Relaxed structures from a DFT study of interstitial F at the ⟨100⟩ edge dislocation in Mo (Im-3m)

They can include metastable forms and reference structures, such as a clean host or a free molecule. Learned potentials proposed many of the starting structures, and made any amorphous part.

The defect in the dipole's cell (FMo588), relaxed in PBEsol with the first 382 atoms held:
589
Lattice="33.1361 0 0 0.0801 30.9729 2.2131 0 0 8.8525" pbc="T T T"
Mo 2.434 0.115 2.214
Mo 5.752 0.269 2.214
Mo 12.323 0.321 2.215
Mo 9.05 0.395 2.215
Mo 30.522 2.029 2.214
Mo 0.67 2.172 2.214
Mo 3.99 2.324 2.214
Mo 14.122 2.3 2.215
Mo 7.349 2.524 2.214
Mo 10.694 2.629 2.215
Mo 25.617 4.036 2.215
Mo 19.206 4.133 2.215
Mo 28.83 4.128 2.214
Mo 15.973 4.303 2.215
Mo 32.056 4.253 2.214
Mo 2.166 4.386 2.214
Mo 5.458 4.538 2.214
Mo 12.685 4.525 2.216
Mo 8.857 4.796 2.215
Mo 24.039 6.228 2.215
Mo 20.884 6.273 2.215
Mo 27.196 6.273 2.215
Mo 17.724 6.394 2.215
Mo 30.359 6.372 2.214
Mo 0.39 6.494 2.215
Mo 3.573 6.622 2.215
Mo 11.289 6.626 2.218
Mo 14.548 6.554 2.215
Mo 6.757 6.777 2.215
Mo 19.416 8.543 2.215
Mo 22.511 8.459 2.215
Mo 25.614 8.457 2.215
Mo 28.721 8.528 2.214
Mo 31.82 8.642 2.214
Mo 16.344 8.687 2.215
Mo 1.76 8.773 2.214
Mo 13.34 8.846 2.216
Mo 4.787 8.926 2.214
Mo 7.712 9.121 2.216
Mo 10.466 9.086 2.216
Mo 21.018 10.728 2.215
Mo 24.078 10.677 2.214
Mo 27.144 10.715 2.214
Mo 30.202 10.817 2.214
Mo 17.98 10.856 2.215
Mo 0.104 10.951 2.214
Mo 14.979 11.032 2.215
Mo 3.113 11.105 2.214
Mo 12.019 11.245 2.215
Mo 6.087 11.284 2.215
Mo 9.059 11.44 2.216
Mo 22.566 12.93 2.214
Mo 25.606 12.921 2.214
Mo 19.54 13.039 2.215
Mo 28.644 13.005 2.214
Mo 31.664 13.139 2.214
Mo 16.539 13.212 2.215
Mo 1.531 13.295 2.214
Mo 13.554 13.409 2.215
Mo 4.524 13.46 2.214
Mo 7.526 13.598 2.215
Mo 10.556 13.59 2.215
Mo 30.127 15.33 2.214
Mo 33.128 15.487 2.214
Mo 2.993 15.645 2.214
Mo 15.066 15.583 2.214
Mo 6.005 15.781 2.215
Mo 9.036 15.83 2.215
Mo 12.066 15.757 2.214
Mo 31.589 17.68 2.214
Mo 1.456 17.835 2.215
Mo 13.58 17.935 2.214
Mo 4.477 17.969 2.215
Mo 10.555 18.044 2.214
Mo 7.514 18.054 2.215
Mo 33.016 20.023 2.215
Mo 2.918 20.157 2.215
Mo 12.102 20.246 2.214
Mo 5.977 20.26 2.215
Mo 9.043 20.297 2.214
Mo 1.3 22.333 2.214
Mo 4.4 22.446 2.214
Mo 7.506 22.517 2.214
Mo 10.61 22.515 2.213
Mo 2.761 24.602 2.214
Mo 5.925 24.702 2.214
Mo 9.081 24.747 2.214
Mo 1.064 26.721 2.214
Mo 4.29 26.847 2.214
Mo 7.504 26.938 2.214
Mo 10.705 26.945 2.214
Mo 32.45 28.802 2.214
Mo 2.599 28.945 2.214
Mo 5.874 29.08 2.214
Mo 12.366 29.101 2.214
Mo 9.124 29.161 2.214
Mo 0.778 0.038 4.427
Mo 4.091 0.192 4.427
Mo 7.407 0.346 4.428
Mo 10.68 0.395 4.428
Mo 28.881 1.958 4.428
Mo 32.161 2.1 4.427
Mo 2.322 2.247 4.427
Mo 15.801 2.174 4.428
Mo 5.661 2.414 4.427
Mo 12.339 2.514 4.428
Mo 9 2.595 4.428
Mo 24.013 4.018 4.428
Mo 20.811 4.069 4.428
Mo 27.222 4.077 4.428
Mo 17.583 4.215 4.428
Mo 30.44 4.188 4.428
Mo 0.538 4.319 4.428
Mo 14.342 4.405 4.428
Mo 3.791 4.456 4.427
Mo 7.144 4.661 4.428
Mo 10.455 4.899 4.429
Mo 22.459 6.238 4.428
Mo 25.615 6.241 4.428
Mo 19.301 6.326 4.428
Mo 28.774 6.317 4.427
Mo 31.938 6.432 4.428
Mo 16.128 6.475 4.428
Mo 1.97 6.557 4.427
Mo 12.932 6.615 4.43
Mo 5.148 6.69 4.428
Mo 8.415 6.878 4.427
Mo 24.06 8.447 4.428
Mo 20.96 8.493 4.428
Mo 27.167 8.486 4.428
Mo 17.872 8.609 4.428
Mo 30.271 8.582 4.427
Mo 0.225 8.705 4.427
Mo 3.281 8.844 4.428
Mo 14.824 8.769 4.429
Mo 11.86 8.926 4.429
Mo 6.259 9.002 4.428
Mo 9.098 9.301 4.43
Mo 22.546 10.692 4.428
Mo 25.611 10.685 4.427
Mo 19.496 10.786 4.428
Mo 28.675 10.76 4.427
Mo 16.474 10.94 4.428
Mo 31.725 10.88 4.427
Mo 1.613 11.026 4.427
Mo 13.495 11.123 4.428
Mo 4.602 11.191 4.428
Mo 7.555 11.398 4.428
Mo 10.557 11.389 4.429
Mo 24.086 12.912 4.427
Mo 21.05 12.973 4.428
Mo 27.127 12.953 4.427
Mo 18.036 13.118 4.428
Mo 30.156 13.068 4.427
Mo 0.031 13.216 4.427
Mo 15.046 13.31 4.428
Mo 3.028 13.378 4.427
Mo 6.022 13.54 4.428
Mo 12.062 13.508 4.428
Mo 9.043 13.622 4.428
Mo 28.623 15.259 4.427
Mo 31.628 15.407 4.428
Mo 1.492 15.567 4.427
Mo 4.498 15.715 4.428
Mo 13.567 15.676 4.427
Mo 7.518 15.821 4.428
Mo 10.553 15.811 4.428
Mo 33.089 17.759 4.428
Mo 2.965 17.906 4.428
Mo 5.994 18.022 4.428
Mo 12.071 18.002 4.427
Mo 9.035 18.062 4.428
Mo 1.396 20.094 4.428
Mo 4.446 20.214 4.428
Mo 7.51 20.289 4.427
Mo 10.575 20.283 4.427
Mo 2.85 22.392 4.428
Mo 5.954 22.488 4.427
Mo 9.06 22.527 4.427
Mo 1.182 24.542 4.427
Mo 4.346 24.657 4.427
Mo 7.506 24.734 4.427
Mo 10.661 24.736 4.427
Mo 2.68 26.786 4.427
Mo 5.898 26.898 4.427
Mo 9.107 26.956 4.427
Mo 0.96 28.874 4.427
Mo 4.24 29.016 4.427
Mo 7.503 29.132 4.427
Mo 10.745 29.151 4.428
Mo 32.342 30.936 4.427
Mo 2.434 0.115 6.641
Mo 5.753 0.269 6.64
Mo 12.323 0.321 6.641
Mo 9.05 0.395 6.641
Mo 30.522 2.029 6.641
Mo 0.67 2.172 6.641
Mo 3.99 2.324 6.64
Mo 14.122 2.3 6.641
Mo 7.349 2.524 6.641
Mo 10.694 2.629 6.641
Mo 25.617 4.036 6.641
Mo 19.206 4.133 6.641
Mo 28.83 4.128 6.641
Mo 15.973 4.303 6.641
Mo 32.056 4.253 6.641
Mo 2.166 4.386 6.641
Mo 5.458 4.538 6.64
Mo 12.685 4.525 6.642
Mo 8.857 4.797 6.641
Mo 24.039 6.228 6.641
Mo 20.884 6.273 6.641
Mo 27.196 6.273 6.641
Mo 17.724 6.394 6.641
Mo 30.359 6.372 6.64
Mo 0.39 6.494 6.641
Mo 3.573 6.622 6.641
Mo 11.289 6.626 6.643
Mo 14.548 6.554 6.642
Mo 6.757 6.777 6.641
Mo 19.416 8.543 6.641
Mo 22.511 8.459 6.641
Mo 25.614 8.457 6.641
Mo 28.721 8.528 6.641
Mo 31.82 8.642 6.64
Mo 16.344 8.687 6.642
Mo 1.76 8.773 6.64
Mo 13.34 8.846 6.643
Mo 4.787 8.926 6.641
Mo 7.712 9.121 6.642
Mo 10.466 9.086 6.643
Mo 21.018 10.728 6.641
Mo 24.078 10.677 6.641
Mo 27.144 10.715 6.64
Mo 30.202 10.817 6.64
Mo 17.98 10.856 6.641
Mo 0.104 10.951 6.64
Mo 14.979 11.032 6.641
Mo 3.113 11.105 6.64
Mo 12.019 11.245 6.641
Mo 6.087 11.284 6.641
Mo 9.059 11.44 6.642
Mo 22.566 12.93 6.641
Mo 25.606 12.921 6.64
Mo 19.54 13.039 6.641
Mo 28.644 13.005 6.64
Mo 31.664 13.139 6.64
Mo 16.539 13.212 6.641
Mo 1.531 13.295 6.64
Mo 13.554 13.409 6.641
Mo 4.524 13.46 6.64
Mo 7.526 13.598 6.641
Mo 10.556 13.59 6.641
Mo 30.127 15.33 6.64
Mo 33.128 15.487 6.64
Mo 2.993 15.645 6.641
Mo 15.066 15.583 6.64
Mo 6.005 15.781 6.641
Mo 9.036 15.83 6.641
Mo 12.066 15.757 6.641
Mo 31.589 17.68 6.641
Mo 1.456 17.835 6.641
Mo 13.58 17.935 6.64
Mo 4.477 17.969 6.641
Mo 10.555 18.044 6.64
Mo 7.514 18.054 6.641
Mo 33.016 20.023 6.641
Mo 2.918 20.157 6.641
Mo 12.102 20.246 6.64
Mo 5.977 20.26 6.641
Mo 9.043 20.297 6.64
Mo 1.3 22.333 6.641
Mo 4.4 22.446 6.641
Mo 7.506 22.517 6.64
Mo 10.61 22.515 6.64
Mo 2.761 24.602 6.641
Mo 5.925 24.702 6.64
Mo 9.081 24.747 6.64
Mo 1.064 26.721 6.64
Mo 4.29 26.847 6.64
Mo 7.504 26.938 6.64
Mo 10.705 26.945 6.64
Mo 32.45 28.802 6.641
Mo 2.599 28.945 6.64
Mo 5.874 29.08 6.64
Mo 12.366 29.101 6.641
Mo 9.124 29.161 6.64
Mo 0.778 0.038 8.854
Mo 4.091 0.192 8.854
Mo 7.407 0.346 8.854
Mo 10.68 0.395 8.855
Mo 28.881 1.958 8.855
Mo 32.161 2.1 8.854
Mo 2.322 2.247 8.854
Mo 15.801 2.174 8.855
Mo 5.661 2.414 8.854
Mo 12.339 2.514 8.855
Mo 9 2.595 8.855
Mo 24.013 4.018 8.855
Mo 20.811 4.069 8.854
Mo 27.222 4.077 8.854
Mo 17.583 4.215 8.854
Mo 30.44 4.188 8.854
Mo 0.538 4.319 8.854
Mo 14.341 4.405 8.855
Mo 3.791 4.456 8.854
Mo 7.144 4.661 8.855
Mo 10.456 4.897 8.856
Mo 22.459 6.238 8.855
Mo 25.615 6.241 8.855
Mo 19.301 6.326 8.855
Mo 28.774 6.317 8.854
Mo 31.938 6.432 8.855
Mo 16.128 6.475 8.855
Mo 1.97 6.557 8.854
Mo 12.932 6.615 8.857
Mo 5.148 6.69 8.855
Mo 8.415 6.878 8.854
Mo 24.06 8.447 8.855
Mo 20.96 8.493 8.855
Mo 27.167 8.486 8.854
Mo 17.872 8.609 8.855
Mo 30.271 8.582 8.854
Mo 0.225 8.705 8.854
Mo 3.281 8.844 8.854
Mo 14.824 8.769 8.856
Mo 11.86 8.926 8.856
Mo 6.259 9.002 8.855
Mo 9.098 9.301 8.856
Mo 22.546 10.692 8.854
Mo 25.611 10.685 8.854
Mo 19.496 10.786 8.855
Mo 28.675 10.76 8.854
Mo 16.474 10.94 8.855
Mo 31.725 10.88 8.854
Mo 1.613 11.026 8.854
Mo 13.495 11.123 8.855
Mo 4.602 11.192 8.854
Mo 7.555 11.398 8.854
Mo 10.557 11.389 8.855
Mo 24.086 12.912 8.854
Mo 21.05 12.973 8.854
Mo 27.127 12.953 8.854
Mo 18.036 13.118 8.855
Mo 30.156 13.068 8.854
Mo 0.031 13.216 8.854
Mo 15.046 13.31 8.855
Mo 3.028 13.378 8.854
Mo 6.022 13.54 8.855
Mo 12.062 13.508 8.855
Mo 9.043 13.622 8.855
Mo 28.623 15.259 8.854
Mo 31.628 15.407 8.854
Mo 1.492 15.567 8.854
Mo 4.498 15.715 8.855
Mo 13.567 15.676 8.854
Mo 7.518 15.821 8.855
Mo 10.553 15.811 8.854
Mo 33.089 17.759 8.855
Mo 2.965 17.906 8.854
Mo 5.994 18.022 8.855
Mo 12.071 18.002 8.854
Mo 9.035 18.062 8.854
Mo 1.396 20.094 8.855
Mo 4.446 20.214 8.854
Mo 7.51 20.289 8.854
Mo 10.575 20.283 8.854
Mo 2.85 22.392 8.854
Mo 5.954 22.488 8.854
Mo 9.06 22.527 8.854
Mo 1.182 24.542 8.854
Mo 4.346 24.657 8.854
Mo 7.506 24.734 8.854
Mo 10.661 24.736 8.853
Mo 2.68 26.786 8.854
Mo 5.898 26.898 8.854
Mo 9.107 26.956 8.854
Mo 0.96 28.874 8.854
Mo 4.24 29.016 8.854
Mo 7.503 29.132 8.854
Mo 10.745 29.151 8.854
Mo 32.342 30.936 8.854
Mo 20.405 26.354 2.125
Mo 15.684 0.06 2.214
Mo 23.996 1.819 2.212
Mo 20.753 1.874 2.211
Mo 27.248 1.901 2.214
Mo 17.472 2.061 2.215
Mo 22.415 4.029 2.215
Mo 24.088 15.147 2.216
Mo 21.058 15.21 2.217
Mo 27.114 15.202 2.214
Mo 18.054 15.379 2.216
Mo 22.566 17.382 2.219
Mo 25.59 17.39 2.219
Mo 19.557 17.538 2.221
Mo 28.592 17.52 2.214
Mo 16.574 17.75 2.214
Mo 24.052 19.565 2.218
Mo 21.069 19.665 2.226
Mo 27.016 19.712 2.214
Mo 18.123 19.929 2.22
Mo 30 19.868 2.214
Mo 15.128 20.11 2.216
Mo 25.367 21.909 2.215
Mo 28.327 22.048 2.211
Mo 19.753 22.11 2.215
Mo 31.362 22.195 2.213
Mo 16.746 22.267 2.215
Mo 13.693 22.43 2.213
Mo 26.418 24.21 2.206
Mo 29.575 24.348 2.209
Mo 18.497 24.384 2.198
Mo 32.738 24.476 2.214
Mo 15.375 24.577 2.212
Mo 12.231 24.704 2.214
Mo 24.454 26.244 2.178
Mo 27.725 26.446 2.207
Mo 30.976 26.588 2.212
Mo 17.138 26.659 2.213
Mo 13.911 26.844 2.213
Mo 22.432 28.329 2.203
Mo 25.818 28.479 2.206
Mo 19.043 28.626 2.215
Mo 29.16 28.661 2.213
Mo 15.661 28.909 2.216
Mo 20.8 30.647 2.214
Mo 24.074 30.582 2.217
Mo 27.386 30.722 2.211
Mo 17.451 30.904 2.215
Mo 30.698 30.865 2.214
Mo 22.556 21.757 2.274
F 21.759 24.889 3.207
Mo 13.987 0.195 4.427
Mo 22.374 1.823 4.424
Mo 25.617 1.849 4.428
Mo 19.115 1.956 4.425
Mo 22.572 15.164 4.43
Mo 25.604 15.158 4.43
Mo 19.553 15.284 4.43
Mo 16.558 15.48 4.429
Mo 21.057 17.444 4.434
Mo 24.079 17.362 4.433
Mo 27.093 17.448 4.428
Mo 18.065 17.644 4.43
Mo 30.089 17.598 4.428
Mo 15.079 17.85 4.428
Mo 25.546 19.609 4.43
Mo 19.601 19.811 4.438
Mo 28.509 19.785 4.427
Mo 31.505 19.945 4.427
Mo 16.629 20.017 4.428
Mo 13.615 20.186 4.427
Mo 23.988 21.75 4.435
Mo 26.855 21.97 4.422
Mo 29.844 22.126 4.425
Mo 18.251 22.193 4.429
Mo 32.898 22.264 4.427
Mo 15.224 22.359 4.428
Mo 12.152 22.481 4.427
Mo 24.85 24.124 4.443
Mo 20.052 24.273 4.443
Mo 28.016 24.28 4.423
Mo 31.168 24.411 4.425
Mo 16.945 24.488 4.43
Mo 13.803 24.651 4.427
Mo 26.085 26.343 4.42
Mo 18.763 26.533 4.421
Mo 29.363 26.522 4.426
Mo 32.595 26.654 4.427
Mo 15.53 26.758 4.428
Mo 12.308 26.908 4.427
Mo 20.772 28.438 4.409
Mo 24.155 28.389 4.429
Mo 27.5 28.583 4.421
Mo 30.818 28.733 4.427
Mo 17.334 28.786 4.425
Mo 14.008 29.014 4.428
Mo 22.442 30.576 4.421
Mo 25.738 30.653 4.419
Mo 19.145 30.762 4.42
Mo 29.047 30.792 4.426
Mo 22.561 19.568 4.452
Mo 21.174 21.948 4.476
Mo 22.869 26.19 4.571
Mo 15.683 0.061 6.641
Mo 23.997 1.815 6.641
Mo 20.753 1.872 6.64
Mo 27.249 1.904 6.639
Mo 17.474 2.06 6.638
Mo 22.415 4.029 6.64
Mo 24.089 15.147 6.643
Mo 21.058 15.212 6.644
Mo 27.115 15.202 6.641
Mo 18.053 15.38 6.643
Mo 22.568 17.38 6.649
Mo 25.591 17.393 6.644
Mo 19.56 17.541 6.642
Mo 28.592 17.519 6.641
Mo 16.574 17.749 6.644
Mo 27.023 19.706 6.643
Mo 18.116 19.919 6.643
Mo 30.002 19.867 6.641
Mo 15.128 20.11 6.641
Mo 22.614 21.828 6.645
Mo 25.388 21.88 6.649
Mo 28.335 22.044 6.637
Mo 19.739 22.09 6.648
Mo 31.365 22.194 6.641
Mo 16.75 22.274 6.64
Mo 13.694 22.43 6.64
Mo 26.439 24.198 6.613
Mo 29.581 24.344 6.639
Mo 18.558 24.398 6.639
Mo 32.741 24.476 6.64
Mo 15.389 24.577 6.643
Mo 12.233 24.704 6.64
Mo 24.38 26.213 6.623
Mo 20.45 26.409 6.635
Mo 27.721 26.45 6.636
Mo 30.977 26.587 6.639
Mo 17.145 26.661 6.639
Mo 13.913 26.845 6.641
Mo 22.411 28.368 6.64
Mo 25.824 28.492 6.632
Mo 19.014 28.65 6.636
Mo 29.162 28.663 6.638
Mo 15.657 28.909 6.64
Mo 24.077 30.591 6.627
Mo 20.794 30.655 6.633
Mo 27.387 30.723 6.639
Mo 17.452 30.903 6.638
Mo 30.697 30.866 6.64
Mo 24.056 19.562 6.656
Mo 21.078 19.685 6.651
Mo 21.88 24.303 6.757
Mo 25.619 1.852 8.849
Mo 21.182 21.956 8.849
Mo 24.833 24.159 8.783
Mo 20.145 24.314 8.832
Mo 28.023 24.28 8.848
Mo 22.634 26.198 8.797
Mo 26.091 26.372 8.832
Mo 29.364 26.524 8.85
Mo 24.162 28.429 8.832
Mo 20.76 28.481 8.844
Mo 13.985 0.194 8.854
Mo 22.375 1.825 8.853
Mo 19.117 1.957 8.854
Mo 22.572 15.164 8.857
Mo 25.604 15.161 8.855
Mo 19.553 15.286 8.856
Mo 16.558 15.479 8.855
Mo 21.057 17.447 8.858
Mo 24.079 17.364 8.859
Mo 27.092 17.451 8.855
Mo 18.066 17.645 8.857
Mo 30.088 17.599 8.854
Mo 15.079 17.849 8.854
Mo 22.557 19.587 8.859
Mo 25.542 19.616 8.86
Mo 19.596 19.796 8.855
Mo 28.509 19.788 8.854
Mo 31.506 19.945 8.854
Mo 16.627 20.02 8.857
Mo 13.615 20.185 8.853
Mo 23.948 21.81 8.895
Mo 26.84 21.981 8.85
Mo 29.838 22.124 8.854
Mo 18.254 22.178 8.854
Mo 32.897 22.264 8.854
Mo 15.225 22.357 8.854
Mo 12.152 22.481 8.853
Mo 31.171 24.411 8.853
Mo 16.952 24.489 8.852
Mo 13.804 24.65 8.85
Mo 18.781 26.547 8.852
Mo 32.595 26.653 8.853
Mo 15.535 26.762 8.854
Mo 12.308 26.908 8.853
Mo 27.512 28.588 8.85
Mo 30.817 28.733 8.852
Mo 17.33 28.791 8.854
Mo 14.007 29.015 8.854
Mo 22.439 30.585 8.852
Mo 25.726 30.643 8.853
Mo 19.14 30.767 8.858
Mo 29.045 30.794 8.852
Mo 22.52 24.159 10.155

The defect in the perfect supercell (FMo252), relaxed in PBEsol with the first 40 atoms held:
253
Lattice="21.9088 0 0 10.9544 19.9182 0 0 0 8.8525" pbc="T T T"
Mo 14.084 2.213 0
Mo 14.084 6.639 0
Mo 12.519 8.853 0
Mo 15.649 8.853 0
Mo 10.954 11.066 0
Mo 17.214 11.066 0
Mo 21.909 13.279 0
Mo 25.039 13.279 0
Mo 28.169 13.279 0
Mo 23.474 15.492 0
Mo 26.604 15.492 0
Mo 25.039 17.705 0
Mo 14.084 0 2.213
Mo 14.084 4.426 2.213
Mo 14.084 8.853 2.213
Mo 9.39 11.066 2.213
Mo 18.779 11.066 2.213
Mo 23.474 13.279 2.213
Mo 26.604 13.279 2.213
Mo 25.039 15.492 2.213
Mo 14.084 2.213 4.426
Mo 14.084 6.639 4.426
Mo 12.519 8.853 4.426
Mo 15.649 8.853 4.426
Mo 10.954 11.066 4.426
Mo 17.214 11.066 4.426
Mo 21.909 13.279 4.426
Mo 25.039 13.279 4.426
Mo 28.169 13.279 4.426
Mo 23.474 15.492 4.426
Mo 26.604 15.492 4.426
Mo 25.039 17.705 4.426
Mo 14.084 0 6.639
Mo 14.084 4.426 6.639
Mo 14.084 8.853 6.639
Mo 9.39 11.066 6.639
Mo 18.779 11.066 6.639
Mo 23.474 13.279 6.639
Mo 26.604 13.279 6.639
Mo 25.039 15.492 6.639
Mo 10.972 2.213 -0.001
Mo 17.197 2.213 -0.001
Mo 9.403 4.435 0.001
Mo 12.523 4.428 0
Mo 15.644 4.428 0.001
Mo 18.765 4.435 0
Mo 10.963 6.644 -0.001
Mo 17.208 6.643 0
Mo 4.696 6.658 0
Mo 7.837 6.66 0.001
Mo 20.333 6.657 -0.001
Mo 23.471 6.657 0
Mo 6.262 8.861 0.002
Mo 9.391 8.855 0
Mo 18.777 8.855 0.001
Mo 21.906 8.86 0.002
Mo 25.039 8.863 0.003
Mo 7.824 11.066 0
Mo 14.085 11.061 0
Mo 20.344 11.067 0
Mo 23.474 11.071 0.001
Mo 26.603 11.07 0
Mo 9.388 13.277 -0.001
Mo 12.518 13.267 0
Mo 15.65 13.266 0
Mo 18.779 13.276 0
Mo 10.942 15.472 0.002
Mo 14.084 15.465 0
Mo 17.225 15.475 0.003
Mo 20.349 15.491 0.001
Mo 29.726 15.49 0.001
Mo 12.505 17.657 -0.001
Mo 15.662 17.655 -0.001
Mo 18.78 17.699 0.001
Mo 21.911 17.702 0
Mo 28.166 17.702 -0.001
Mo 31.296 17.697 0.001
Mo 17.227 19.899 0.005
Mo 20.354 19.914 0.002
Mo 23.476 19.915 0
Mo 26.6 19.916 0.001
Mo 29.722 19.915 0.002
Mo 32.846 19.899 0.004
F 3.145 1.662 0.547
Mo 7.839 -0.002 2.209
Mo 10.96 -0.001 2.213
Mo 20.328 -0.002 2.209
Mo 6.275 2.216 2.23
Mo 9.399 2.213 2.219
Mo 12.52 2.213 2.215
Mo 15.645 2.214 2.216
Mo 18.766 2.215 2.22
Mo 21.891 2.214 2.226
Mo 4.71 4.447 2.216
Mo 7.838 4.435 2.212
Mo 10.96 4.429 2.214
Mo 17.209 4.428 2.213
Mo 20.332 4.435 2.211
Mo 23.462 4.447 2.216
Mo 6.264 6.65 2.212
Mo 9.396 6.646 2.214
Mo 12.521 6.641 2.214
Mo 15.647 6.642 2.214
Mo 18.774 6.645 2.215
Mo 21.904 6.648 2.214
Mo 25.037 6.653 2.225
Mo 7.826 8.86 2.217
Mo 10.956 8.854 2.213
Mo 17.213 8.855 2.213
Mo 20.343 8.859 2.215
Mo 23.472 8.861 2.213
Mo 26.605 8.861 2.214
Mo 6.26 11.069 2.214
Mo 12.52 11.062 2.214
Mo 15.65 11.062 2.214
Mo 21.908 11.069 2.214
Mo 25.039 11.07 2.214
Mo 7.823 13.278 2.213
Mo 10.953 13.272 2.216
Mo 14.084 13.269 2.213
Mo 17.216 13.272 2.216
Mo 20.345 13.278 2.213
Mo 9.385 15.487 2.213
Mo 12.514 15.477 2.215
Mo 15.654 15.476 2.215
Mo 18.783 15.487 2.213
Mo 21.911 15.491 2.213
Mo 28.167 15.491 2.214
Mo 10.947 17.692 2.22
Mo 14.084 17.68 2.23
Mo 17.22 17.694 2.222
Mo 20.348 17.701 2.215
Mo 23.475 17.704 2.214
Mo 26.602 17.704 2.214
Mo 29.729 17.701 2.214
Mo 12.49 19.881 2.248
Mo 15.676 19.88 2.247
Mo 28.162 19.916 2.213
Mo 3.123 2.306 2.465
Mo 12.521 0 4.427
Mo 15.646 -0.001 4.427
Mo 7.838 2.215 4.415
Mo 10.964 2.214 4.426
Mo 17.206 2.213 4.425
Mo 20.333 2.214 4.418
Mo 6.269 4.44 4.428
Mo 9.401 4.434 4.425
Mo 12.522 4.428 4.427
Mo 15.645 4.428 4.427
Mo 18.768 4.432 4.427
Mo 21.899 4.437 4.429
Mo 7.832 6.649 4.424
Mo 10.958 6.644 4.426
Mo 17.21 6.643 4.425
Mo 20.337 6.646 4.425
Mo 4.699 6.657 4.427
Mo 23.468 6.657 4.426
Mo 6.263 8.862 4.426
Mo 9.392 8.857 4.427
Mo 18.776 8.856 4.427
Mo 21.906 8.861 4.426
Mo 25.039 8.864 4.428
Mo 7.823 11.068 4.426
Mo 14.084 11.06 4.425
Mo 20.344 11.069 4.426
Mo 23.473 11.07 4.426
Mo 26.604 11.07 4.426
Mo 9.388 13.276 4.427
Mo 12.518 13.268 4.427
Mo 15.65 13.269 4.428
Mo 18.78 13.277 4.427
Mo 10.951 15.483 4.428
Mo 14.084 15.47 4.421
Mo 17.218 15.483 4.427
Mo 20.346 15.49 4.427
Mo 29.73 15.489 4.426
Mo 12.516 17.689 4.428
Mo 15.652 17.689 4.429
Mo 18.785 17.7 4.426
Mo 21.912 17.703 4.426
Mo 28.164 17.703 4.427
Mo 31.29 17.699 4.427
Mo 14.084 19.89 4.441
Mo 17.222 19.911 4.435
Mo 20.351 19.915 4.426
Mo 29.725 19.915 4.428
Mo 32.853 19.911 4.436
Mo 1.55 2.222 4.463
Mo 4.709 2.223 4.458
Mo 3.131 4.476 4.466
Mo 3.126 2.235 6.612
Mo 6.305 2.224 6.625
Mo 9.404 2.215 6.632
Mo 12.522 2.214 6.638
Mo 15.643 2.213 6.639
Mo 18.76 2.215 6.635
Mo 21.865 2.221 6.631
Mo 7.847 4.442 6.632
Mo 10.963 4.43 6.637
Mo 17.206 4.429 6.637
Mo 20.323 4.44 6.634
Mo 23.468 4.449 6.636
Mo 4.702 4.452 6.633
Mo 9.398 6.648 6.638
Mo 12.522 6.641 6.639
Mo 15.646 6.641 6.639
Mo 18.771 6.647 6.638
Mo 6.266 6.654 6.64
Mo 21.902 6.653 6.64
Mo 25.038 6.662 6.645
Mo 7.827 8.86 6.637
Mo 10.955 8.854 6.639
Mo 17.213 8.854 6.639
Mo 20.342 8.86 6.637
Mo 23.471 8.863 6.64
Mo 26.605 8.863 6.64
Mo 6.26 11.07 6.64
Mo 12.52 11.061 6.64
Mo 15.649 11.061 6.639
Mo 21.909 11.07 6.641
Mo 25.039 11.07 6.64
Mo 7.823 13.278 6.64
Mo 10.951 13.27 6.636
Mo 14.084 13.268 6.638
Mo 17.216 13.271 6.638
Mo 20.345 13.278 6.639
Mo 9.384 15.486 6.639
Mo 12.514 15.474 6.64
Mo 15.655 15.474 6.64
Mo 18.784 15.487 6.639
Mo 21.912 15.49 6.639
Mo 28.166 15.49 6.638
Mo 10.949 17.692 6.638
Mo 14.084 17.654 6.606
Mo 17.219 17.693 6.638
Mo 20.348 17.7 6.639
Mo 23.476 17.703 6.639
Mo 26.602 17.704 6.64
Mo 29.728 17.699 6.639
Mo 12.502 19.908 6.633
Mo 15.663 19.915 6.636
Mo 18.793 19.915 6.639
Mo 21.914 19.916 6.638
Mo 28.163 19.916 6.638
Mo 31.283 19.914 6.64
Mo 7.89 2.219 8.849
Mo 1.318 2.289 8.791
Mo 4.957 2.302 8.776
Mo 3.131 4.485 8.842
Mo 6.297 4.462 8.849
Mo 21.874 4.459 8.849
Mo 14.079 19.659 8.768
Mo 20.282 2.216 8.85
